Relaxed structures from a DFT study of the reaction SiHCl3(g) → SiCl3* + H* (dissociative adsorption) at two bonded surface atoms (bare Si and bare Si) on otherwise H-covered Si(110)

They can include metastable forms and reference structures, such as a clean host or a free molecule. Learned potentials proposed many of the starting structures, and made any amorphous part.

A slab (Cl3H23Si61), relaxed in r2SCAN+rVV10 with the first 24 atoms held:
87
Lattice="11.5311 0 0 0 10.8716 0 0 0 27.5" pbc="T T F"
H 0 0.499 6
H 3.844 0.499 6
H 7.687 0.499 6
H 1.922 3.578 6
H 5.766 3.578 6
H 9.609 3.578 6
H 0 5.934 6
H 3.844 5.934 6
H 7.687 5.934 6
H 1.922 9.014 6
H 5.766 9.014 6
H 9.609 9.014 6
Si 0 1.359 7.217
Si 3.844 1.359 7.217
Si 7.687 1.359 7.217
Si 1.922 2.718 7.217
Si 5.766 2.718 7.217
Si 9.609 2.718 7.217
Si 0 6.795 7.217
Si 3.844 6.795 7.217
Si 7.687 6.795 7.217
Si 1.922 8.154 7.217
Si 5.766 8.154 7.217
Si 9.609 8.154 7.217
Si 3.842 0.003 9.137
Si 1.925 4.071 9.13
Si 5.765 4.084 9.127
Si 9.613 4.079 9.13
Si 0.009 5.436 9.133
Si 3.839 5.436 9.13
Si 7.69 5.435 9.129
Si 1.922 9.516 9.13
Si 5.76 9.513 9.132
Si 9.608 9.513 9.128
Si -0.001 10.87 9.129
Si 7.684 10.868 9.123
Si 0.005 1.355 11.048
Si 7.687 1.354 11.041
Si 1.928 2.712 11.047
Si 5.757 2.706 11.039
Si 9.612 2.711 11.042
Si 3.833 6.803 11.043
Si 7.68 6.795 11.046
Si 9.612 8.142 11.038
Si 3.844 1.34 11.078
Si 0.009 6.798 11.053
Si 1.927 8.178 11.063
Si 5.757 8.154 11.052
Si 7.706 10.822 12.928
Si 0.011 0.006 12.974
Si 1.907 4.057 12.971
Si 5.737 4.117 12.961
Si 9.603 4.07 12.957
Si 3.803 5.448 12.961
Si 7.692 5.433 12.963
Si 11.529 5.43 12.968
Si 1.955 9.547 12.993
Si 5.766 9.495 12.986
Si 9.642 9.495 12.954
Si 3.897 0.053 13.059
Si 5.564 2.35 14.466
Si 7.645 1.34 14.824
Si 11.516 1.385 14.877
Si 1.956 2.671 14.86
Si 9.567 2.703 14.864
Si 0.008 6.8 14.876
Si 3.83 6.806 14.879
Si 7.704 6.794 14.872
Si 5.773 8.123 14.904
Si 9.62 8.142 14.872
Si 1.919 8.161 14.889
Si 3.759 1.158 15.203
H 7.565 0.473 16.037
H 11.505 0.501 16.084
H 1.893 3.576 16.051
H 9.535 3.572 16.079
H 0.011 5.932 16.093
H 3.789 5.91 16.076
H 7.754 5.894 16.065
H 1.906 9.008 16.119
H 5.782 8.991 16.119
H 9.607 9.023 16.08
H 5.686 4.169 16.331
Si 5.694 4.159 17.81
Cl 7.249 3.008 18.422
Cl 3.948 3.39 18.484
Cl 5.915 6.052 18.504

A slab (Cl3H23Si61), relaxed in r2SCAN+rVV10 with the first 24 atoms held:
87
Lattice="11.5311 0 0 0 10.8716 0 0 0 27.5" pbc="T T F"
H 0 0.499 6
H 3.844 0.499 6
H 7.687 0.499 6
H 1.922 3.578 6
H 5.766 3.578 6
H 9.609 3.578 6
H 0 5.934 6
H 3.844 5.934 6
H 7.687 5.934 6
H 1.922 9.014 6
H 5.766 9.014 6
H 9.609 9.014 6
Si 0 1.359 7.217
Si 3.844 1.359 7.217
Si 7.687 1.359 7.217
Si 1.922 2.718 7.217
Si 5.766 2.718 7.217
Si 9.609 2.718 7.217
Si 0 6.795 7.217
Si 3.844 6.795 7.217
Si 7.687 6.795 7.217
Si 1.922 8.154 7.217
Si 5.766 8.154 7.217
Si 9.609 8.154 7.217
Si -0.001 0 9.13
Si 3.842 0.003 9.135
Si 1.924 4.072 9.129
Si 5.766 4.083 9.13
Si 9.613 4.079 9.13
Si 0.008 5.435 9.131
Si 3.84 5.436 9.13
Si 7.689 5.435 9.131
Si 1.921 9.516 9.13
Si 5.761 9.514 9.13
Si 9.608 9.513 9.128
Si 7.684 10.869 9.123
Si 0.006 1.357 11.049
Si 7.689 1.357 11.04
Si 1.927 2.716 11.047
Si 5.757 2.708 11.049
Si 9.612 2.714 11.044
Si 3.833 6.801 11.043
Si 7.68 6.794 11.05
Si 9.614 8.14 11.036
Si 5.756 8.152 11.047
Si 3.842 1.344 11.073
Si 0.009 6.794 11.051
Si 1.925 8.174 11.061
Si 9.646 9.493 12.95
Si 7.709 10.816 12.918
Si 0.013 0.007 12.974
Si 3.886 0.05 13.043
Si 1.909 4.06 12.973
Si 5.74 4.123 12.973
Si 9.604 4.074 12.962
Si -0.001 5.432 12.969
Si 7.694 5.439 12.975
Si 3.805 5.452 12.966
Si 1.952 9.539 12.99
Si 5.762 9.503 12.97
Si 5.567 2.353 14.475
Si 7.648 1.334 14.803
Si 11.516 1.385 14.878
Si 1.958 2.672 14.861
Si 9.565 2.702 14.864
Si 0.009 6.802 14.878
Si 3.841 6.809 14.885
Si 7.699 6.813 14.878
Si 5.77 8.143 14.888
Si 9.623 8.149 14.872
Si 1.924 8.158 14.892
Si 3.754 1.149 15.174
H 7.568 0.485 16.032
H 11.507 0.504 16.087
H 1.911 3.57 16.057
H 9.518 3.561 16.086
H 0.009 5.931 16.093
H 3.841 5.913 16.083
H 7.723 5.938 16.09
H 1.907 9.012 16.118
H 5.778 9.015 16.102
H 9.617 9.036 16.076
Cl 6.094 3.808 17.254
H 5.687 1.02 17.891
Si 5.414 2.323 18.501
Cl 3.43 2.583 18.805
Cl 6.406 2.493 20.262

A slab (Cl3H23Si61), relaxed in r2SCAN+rVV10 with the first 24 atoms held:
87
Lattice="11.5311 0 0 0 10.8716 0 0 0 27.5" pbc="T T F"
H 0 0.499 6
H 3.844 0.499 6
H 7.687 0.499 6
H 1.922 3.578 6
H 5.766 3.578 6
H 9.609 3.578 6
H 0 5.934 6
H 3.844 5.934 6
H 7.687 5.934 6
H 1.922 9.014 6
H 5.766 9.014 6
H 9.609 9.014 6
Si 0 1.359 7.217
Si 3.844 1.359 7.217
Si 7.687 1.359 7.217
Si 1.922 2.718 7.217
Si 5.766 2.718 7.217
Si 9.609 2.718 7.217
Si 0 6.795 7.217
Si 3.844 6.795 7.217
Si 7.687 6.795 7.217
Si 1.922 8.154 7.217
Si 5.766 8.154 7.217
Si 9.609 8.154 7.217
Si -0.001 0 9.13
Si 3.842 0.003 9.135
Si 1.925 4.072 9.129
Si 5.766 4.084 9.129
Si 9.613 4.079 9.13
Si 0.008 5.435 9.131
Si 3.84 5.436 9.13
Si 7.69 5.435 9.131
Si 1.921 9.516 9.13
Si 5.761 9.514 9.13
Si 9.609 9.513 9.128
Si 7.685 10.869 9.123
Si 0.006 1.357 11.05
Si 7.689 1.357 11.04
Si 1.928 2.717 11.048
Si 5.758 2.708 11.047
Si 9.613 2.714 11.045
Si 3.833 6.802 11.042
Si 7.681 6.795 11.049
Si 9.614 8.141 11.037
Si 5.757 8.152 11.047
Si 3.842 1.344 11.072
Si 0.009 6.795 11.051
Si 1.924 8.175 11.06
Si 7.71 10.818 12.919
Si 0.013 0.007 12.977
Si 3.887 0.048 13.042
Si 1.91 4.06 12.974
Si 5.74 4.124 12.969
Si 9.604 4.075 12.961
Si 0 5.432 12.97
Si 7.694 5.439 12.974
Si 3.806 5.453 12.964
Si 1.952 9.538 12.99
Si 5.764 9.503 12.97
Si 9.646 9.493 12.952
Si 5.567 2.352 14.469
Si 7.649 1.336 14.805
Si 11.518 1.387 14.881
Si 1.961 2.672 14.862
Si 9.567 2.703 14.864
Si 0.009 6.802 14.879
Si 3.842 6.81 14.884
Si 7.697 6.812 14.878
Si 5.771 8.145 14.887
Si 9.622 8.147 14.873
Si 1.924 8.158 14.892
Si 3.756 1.149 15.173
H 7.569 0.488 16.034
H 11.509 0.507 16.09
H 1.916 3.57 16.06
H 9.52 3.563 16.086
H 0.009 5.931 16.094
H 3.846 5.913 16.08
H 7.717 5.933 16.087
H 1.906 9.011 16.118
H 5.779 9.017 16.1
H 9.614 9.034 16.077
Cl 6.054 3.798 17.32
H 5.687 0.991 17.885
Si 5.391 2.274 18.524
Cl 3.399 2.485 18.819
Cl 6.369 2.413 20.296
